Relaxed surfaces of Ga5Te3P3 (Pc)

Miller indices refer to the conventional cell with roughly a = 6.9 Å, b = 12.0 Å, c = 6.9 Å, beta = 109.8°. A slab's termination, or an adsorbate's site, needn't be the most stable one. Unless it was free, the lattice is the bulk crystal's, which may come from another functional.

A (010) slab (10 Ga, 6 P and 6 Te atoms), relaxed in RPBE:
22
Lattice="7.0452 0 0 2.3162 6.6535 0 0 0 24.5765" pbc="T T F"
Te 8.067 5.932 7.044
Te 3.554 2.338 7.066
Ga 1.352 3.479 7.753
Te 4.747 5.881 9.063
Ga 4.621 3.208 9.337
Ga 9.225 6.651 9.324
P 6.953 2.45 9.373
P 3.445 2.455 11.324
Ga 8.159 3.312 11.332
P 8.133 5.787 11.308
Ga 3.53 0.002 11.389
Ga 0.007 0.002 13.188
Ga 4.637 3.312 13.245
P 6.967 2.455 13.253
P 4.611 5.787 13.268
P 3.431 2.45 15.203
Ga 8.144 3.208 15.239
Ga 5.703 6.651 15.253
Te 8.269 5.881 15.513
Ga 4.875 3.479 16.823
Te 7.076 2.338 17.511
Te 4.545 5.932 17.532

A (010) slab with H added as an adsorbate (10 Ga, 1 H, 6 P and 6 Te atoms, net moment 0.1 μB), relaxed in RPBE with the first 15 atoms held:
23
Lattice="2.3162 6.6535 0 -7.0452 0 0 0 0 24.5765" pbc="T T F"
Te -3.491 2.338 5.816
Te 1.022 5.932 5.794
Ga -5.693 3.479 6.503
Te -2.299 5.881 7.813
P -0.092 2.45 8.123
Ga -2.424 3.208 8.087
Ga 2.18 6.651 8.074
Ga -3.516 0.002 10.139
P -3.601 2.455 10.074
Ga 1.114 3.312 10.082
P 1.088 5.787 10.058
Ga -7.038 0.002 11.938
P -0.078 2.455 12.003
Ga -2.409 3.312 11.995
P -2.435 5.787 12.018
P -3.589 2.458 13.934
Ga -3.682 0.022 14.005
Ga -5.916 3.17 13.987
Te 1.218 5.872 14.23
Ga -2.54 3.196 16.004
Te 0.043 2.473 16.277
Te -2.33 5.863 16.313
H -3.312 2.635 17.253

A (010) slab with H added as an adsorbate (10 Ga, 1 H, 6 P and 6 Te atoms, net moment 0.8 μB), relaxed in RPBE with the first 15 atoms held:
23
Lattice="2.3162 6.6535 0 -7.0452 0 0 0 0 24.5765" pbc="T T F"
Te -3.491 2.338 5.816
Te 1.022 5.932 5.794
Ga -5.693 3.479 6.503
Te -2.299 5.881 7.813
P -0.092 2.45 8.123
Ga -2.424 3.208 8.087
Ga 2.18 6.651 8.074
Ga -3.516 0.002 10.139
P -3.601 2.455 10.074
Ga 1.114 3.312 10.082
P 1.088 5.787 10.058
Ga -7.038 0.002 11.938
P -0.078 2.455 12.003
Ga -2.409 3.312 11.995
P -2.435 5.787 12.018
P -3.577 2.442 13.943
Ga -5.863 3.202 13.922
Ga -1.416 6.652 14.027
Te 1.18 5.884 14.237
Ga -2.635 3.301 16.066
Te 0.057 2.389 16.298
Te -2.375 5.947 16.367
H 0.331 3.92 16.936

A (010) slab (10 Ga, 6 P and 6 Te atoms), relaxed in RPBE with the first 15 atoms held:
22
Lattice="2.3162 6.6535 0 -7.0452 0 0 0 0 24.5765" pbc="T T F"
Te -3.491 2.338 5.816
Te 1.022 5.932 5.794
Ga -5.693 3.479 6.503
Te -2.299 5.881 7.813
P -0.092 2.45 8.123
Ga -2.424 3.208 8.087
Ga 2.18 6.651 8.074
Ga -3.516 0.002 10.139
P -3.601 2.455 10.074
Ga 1.114 3.312 10.082
P 1.088 5.787 10.058
Ga -7.038 0.002 11.938
P -0.078 2.455 12.003
Ga -2.409 3.312 11.995
P -2.435 5.787 12.018
P -3.619 2.448 13.953
Ga 1.097 3.214 13.988
Ga -1.344 6.649 14.005
Te 1.228 5.886 14.262
Ga -2.181 3.473 15.57
Te 0.019 2.342 16.253
Te -2.492 5.919 16.285
